Relaxed structures: InP0.875Sb0.125/Zn0.4375Mg0.5625Se on InP(110)

Each layer is strained to the substrate's lattice, and an alloy is one quasirandom cell.

A superlattice of the two layers (In32Mg18P28Sb4Se32Zn14), relaxed in r2SCAN:
128
Lattice="8.3226 0 0 0 11.77 0 0 0 33.2897" pbc="T T T"
P 2.087 4.362 1.013
P 2.078 10.254 1.03
P 6.242 10.292 0.993
P 6.232 4.392 1.079
In 0.021 5.778 1.169
In 4.135 5.805 1.215
In 0.002 11.699 1.241
In 4.157 11.706 1.165
In 6.251 8.742 2.991
P 4.134 1.553 3.123
P 0.025 7.339 3.147
P 0.028 1.544 3.217
In 6.248 3.001 3.214
In 2.075 3.052 3.175
P 4.135 7.352 3.214
In 2.067 8.848 3.16
In 4.029 0.025 5.132
P 2.062 4.493 5.304
P 6.27 4.48 5.314
In 8.321 5.985 5.306
P 2.035 10.271 5.29
Sb 6.275 10.259 5.277
In 0.116 0.163 5.355
In 4.171 5.934 5.351
Sb 4.158 1.493 7.446
P 0.034 1.535 7.499
In 1.984 3.133 7.463
In 6.369 3.099 7.453
P 4.139 7.348 7.486
P 0.028 7.353 7.479
In 2.087 8.872 7.451
In 6.241 8.767 7.583
In 0.017 0.044 9.597
P 2.069 4.471 9.604
P 6.265 4.476 9.597
In 0.024 5.933 9.602
In 4.149 5.901 9.583
P 2.061 10.282 9.597
P 6.279 10.288 9.617
In 4.165 11.696 9.713
In 6.264 8.73 11.61
P 0.024 1.533 11.688
P 4.148 1.537 11.688
In 2.079 3.021 11.688
In 6.254 2.993 11.688
P 0.032 7.331 11.709
P 4.141 7.34 11.685
In 2.067 8.837 11.697
In 4.028 0.087 13.754
In 0.12 0.179 13.846
P 2.071 4.473 13.815
P 6.262 4.471 13.789
In 4.167 5.943 13.835
P 2.046 10.302 13.793
In 0.004 5.958 13.851
Sb 6.265 10.297 13.855
In 6.368 2.995 15.847
In 1.985 3.066 15.93
In 2.081 8.805 15.863
P 0.044 1.471 16.036
P 0.041 7.29 16.046
P 4.114 7.303 15.986
Sb 4.149 1.431 16.144
In 6.235 8.665 16.061
Zn 0.025 0.067 17.929
Se 6.339 4.532 18.042
Mg 4.143 5.896 18.034
Zn 0.034 6.002 17.991
Se 2.038 10.308 18.108
Se 1.993 4.481 18.187
Se 6.284 10.339 18.163
Zn 4.14 11.65 18.189
Se 0.049 1.43 20.009
Mg 6.254 2.892 20.024
Se 8.32 7.404 20.038
Se 4.098 1.451 20.102
Zn 2.052 2.86 20.066
Se 4.164 7.47 20.055
Zn 2.052 8.792 20.078
Zn 6.271 8.805 20.089
Se 2.084 4.323 22.062
Se 6.231 4.399 22.096
Mg 0.022 5.852 22.09
Mg 4.134 5.886 22.078
Se 2.067 10.16 22.131
Se 6.245 10.228 22.084
Mg 0.016 11.679 22.078
Mg 4.135 11.673 22.142
Se 4.163 1.394 24.222
Se 8.317 1.364 24.188
Mg 2.064 2.869 24.183
Mg 6.255 2.894 24.174
Se 0.062 7.336 24.199
Se 4.094 7.392 24.152
Zn 2.061 8.795 24.191
Mg 6.25 8.792 24.194
Se 2.02 4.421 26.228
Se 6.299 4.491 26.178
Zn 0.025 5.894 26.2
Mg 4.137 5.893 26.21
Se 2.077 10.283 26.187
Se 6.24 10.361 26.231
Zn 0.024 11.712 26.204
Zn 4.133 11.714 26.209
Se 4.09 1.468 28.149
Se 8.318 7.42 28.139
Se 0.059 1.44 28.167
Zn 2.057 2.9 28.167
Mg 6.251 2.905 28.183
Se 4.162 7.47 28.217
Zn 2.064 8.809 28.184
Zn 6.254 8.827 28.158
Se 2.078 4.348 30.16
Se 6.236 4.422 30.248
Mg 0.022 5.876 30.198
Mg 4.131 5.889 30.239
Se 6.245 10.23 30.16
Mg 0.027 11.668 30.22
Mg 4.125 11.654 30.169
Se 2.068 10.136 30.268
Se 4.167 1.413 32.228
Se 8.313 1.419 32.294
Mg 2.082 2.901 32.28
Mg 6.236 2.936 32.337
Se 0.064 7.373 32.297
Se 4.083 7.385 32.336
Mg 6.24 8.807 32.278
Zn 2.065 8.866 32.422
